Relaxed crystal structures

TlTbS2 (P63/mmc), relaxed in r2SCAN+rVV10:
{"group": "P6_3/mmc", "cell": {"a": 3.996, "c": 14.954}, "sites": [["Tl", "2c", "1/3", "2/3", 0.25], ["Tb", "2a", 0, 0, 0], ["S", "4f", "1/3", "2/3", 0.6005]]}

KIrS2 (P-3m1), relaxed in r2SCAN:
{"group": "P-3m1", "cell": {"a": 3.684, "c": 6.922}, "sites": [["K", "1a", 0, 0, 0], ["Ir", "1b", 0, 0, 0.5], ["S", "2d", "1/3", "2/3", 0.3354]]}

NaRhS2 (P-3m1), relaxed in r2SCAN:
{"group": "P-3m1", "cell": {"a": 3.6, "c": 6.336}, "sites": [["Na", "1a", 0, 0, 0], ["Rh", "1b", 0, 0, 0.5], ["S", "2d", "1/3", "2/3", 0.3104]]}

CuBS2 (Cmc21), relaxed in r2SCAN+rVV10:
{"group": "Cmc2_1", "cell": {"a": 3.816, "b": 12.586, "c": 5.705}, "sites": [["Cu", "4a", 0, 0.2175, 0.8945], ["B", "4a", 0, 0.0609, 0.4015], ["S", "4a", 0, 0.0601, 0.0748], ["S", "4a", 0, 0.194, 0.5098]]}

CuBS2 (P41212), relaxed in r2SCAN+rVV10:
{"group": "P4_12_12", "cell": {"a": 5.772, "c": 7.024}, "sites": [["Cu", "4a", 0.8165, 0.8165, 0], ["B", "4a", 0.1888, 0.1888, 0], ["S", "8b", 0.3426, 0.2869, 0.7751]]}
